Relaxed structures: Fm-3m NaCl(110) on P21/c Pb2O3(100)

2 cells of NaCl(110) on 1 of Pb2O3(100), with [001] along [010]; the film is strained by +1.9% and −0.4% in the plane and −0.2% along its normal. The learned potential PET-MAD placed the film on the substrate, for up to three pairs of terminations. DFT then relaxed up to 6 Å on each side of the interface, with the rest of the substrate held and the rest of the film rigid, and the same atoms of each slab alone.

The interface (20 Cl, 20 Na, 48 O and 32 Pb atoms), relaxed in r2SCAN+rVV10:
120
Lattice="5.6587 0 0 0 7.8235 0 0 0 60.48" pbc="T T F"
Pb 4.217 3.003 7.296
Pb 4.272 6.915 7.296
O 0.538 3.888 7.411
O 2.291 7.802 7.407
O 5.07 1.151 8.51
O 3.422 5.063 8.51
Pb 1.425 0.432 9.192
Pb 1.407 4.344 9.192
O 2.553 2.39 9.353
O 0.28 6.3 9.359
O 5.294 3.634 10.436
O 3.198 7.547 10.435
Pb 4.268 1.659 10.53
Pb 4.219 5.57 10.531
O 0.564 0.9 11.144
O 2.264 4.809 11.145
O 3.547 2.048 12.473
O 4.94 5.96 12.473
Pb 1.359 2.694 12.602
Pb 1.47 6.606 12.602
Pb 4.188 0.368 14.149
Pb 4.3 4.28 14.149
O 0.718 1.014 14.277
O 2.111 4.926 14.277
O 3.346 2.185 15.521
O 5.142 6.097 15.521
Pb 1.439 1.354 16.234
Pb 1.39 5.266 16.234
O 0.381 3.303 16.39
O 2.448 7.215 16.39
O 5.278 0.712 17.32
O 3.211 4.623 17.32
Pb 4.219 2.66 17.475
Pb 4.269 6.572 17.475
O 2.313 1.829 18.188
O 0.516 5.741 18.188
O 4.94 3 19.432
O 3.547 6.912 19.432
Pb 1.47 3.647 19.561
Pb 1.359 7.558 19.561
Pb 4.3 1.32 21.107
Pb 4.188 5.232 21.107
O 2.111 1.966 21.236
O 0.718 5.878 21.236
O 5.142 3.138 22.48
O 3.346 7.049 22.48
Pb 1.39 2.307 23.193
Pb 1.439 6.218 23.193
O 0.381 0.343 23.349
O 2.448 4.255 23.349
O 3.211 1.664 24.278
O 5.278 5.576 24.278
Pb 4.269 3.613 24.434
Pb 4.219 7.524 24.434
O 0.516 2.781 25.147
O 2.313 6.693 25.147
O 4.94 0.041 26.391
O 3.547 3.953 26.391
Pb 1.47 0.687 26.52
Pb 1.359 4.599 26.52
Pb 4.188 2.272 28.066
Pb 4.3 6.184 28.066
O 0.718 2.919 28.195
O 2.111 6.83 28.195
O 5.121 0.161 29.472
O 3.37 4.072 29.473
Pb 1.44 3.275 30.135
Pb 1.392 7.186 30.135
O 2.434 1.301 30.345
O 0.398 5.212 30.346
O 5.302 2.588 31.225
O 3.189 6.5 31.224
Pb 4.266 0.617 31.451
Pb 4.225 4.529 31.452
O 2.28 3.713 32.109
O 0.552 7.627 32.109
Pb 1.44 1.788 33.326
Pb 1.392 5.7 33.325
O 3.537 1.019 33.353
O 4.954 4.932 33.354
Na 4.389 3.834 35.32
Na 4.107 7.744 35.317
Cl 1.572 3.782 35.704
Cl 1.267 7.693 35.704
Cl 4.253 1.855 37.383
Cl 4.247 5.767 37.384
Na 1.421 1.835 37.578
Na 1.422 5.746 37.579
Na 4.24 3.803 39.405
Na 4.263 7.715 39.404
Cl 1.412 3.796 39.486
Cl 1.433 7.708 39.486
Na 1.423 1.843 41.417
Cl 4.252 1.843 41.417
Na 1.423 5.755 41.417
Cl 4.252 5.755 41.417
Cl 1.423 3.799 43.376
Na 4.252 3.799 43.376
Cl 1.423 7.711 43.376
Na 4.252 7.711 43.376
Na 1.423 1.843 45.335
Cl 4.252 1.843 45.335
Na 1.423 5.755 45.335
Cl 4.252 5.755 45.335
Cl 1.423 3.799 47.295
Na 4.252 3.799 47.295
Cl 1.423 7.711 47.295
Na 4.252 7.711 47.295
Na 1.42 1.844 49.225
Na 1.42 5.756 49.225
Cl 4.253 1.842 49.269
Cl 4.253 5.754 49.269
Cl 1.424 3.8 51.196
Cl 1.424 7.712 51.196
Na 4.259 3.802 51.285
Na 4.259 7.713 51.285
Na 1.425 1.842 53.002
Na 1.425 5.753 53.002
Cl 4.256 1.843 53.192
Cl 4.256 5.755 53.192

The strained slab of Fm-3m NaCl(110) alone (20 Cl and 20 Na atoms), relaxed in r2SCAN+rVV10:
40
Lattice="5.6587 0 0 0 7.8235 0 0 0 30.72" pbc="T T F"
Cl 1.427 3.797 6.524
Cl 1.427 7.708 6.524
Na 4.253 3.798 6.711
Na 4.253 7.71 6.711
Na 1.427 1.843 8.431
Na 1.427 5.754 8.431
Cl 4.255 1.844 8.52
Cl 4.255 5.756 8.52
Cl 1.426 3.798 10.448
Cl 1.426 7.709 10.448
Na 4.256 3.8 10.488
Na 4.256 7.711 10.488
Na 1.427 1.843 12.42
Cl 4.256 1.843 12.42
Na 1.427 5.755 12.42
Cl 4.256 5.755 12.42
Cl 1.427 3.799 14.38
Na 4.256 3.799 14.38
Cl 1.427 7.71 14.38
Na 4.256 7.71 14.38
Na 1.427 1.843 16.339
Cl 4.256 1.843 16.339
Na 1.427 5.755 16.339
Cl 4.256 5.755 16.339
Cl 1.427 3.799 18.299
Na 4.256 3.799 18.299
Cl 1.427 7.71 18.299
Na 4.256 7.71 18.299
Na 1.424 1.843 20.228
Na 1.424 5.755 20.228
Cl 4.257 1.842 20.273
Cl 4.257 5.754 20.273
Cl 1.428 3.8 22.199
Cl 1.428 7.711 22.199
Na 4.263 3.801 22.289
Na 4.263 7.713 22.289
Na 1.429 1.841 24.006
Na 1.429 5.753 24.006
Cl 4.26 1.843 24.196
Cl 4.26 5.755 24.196
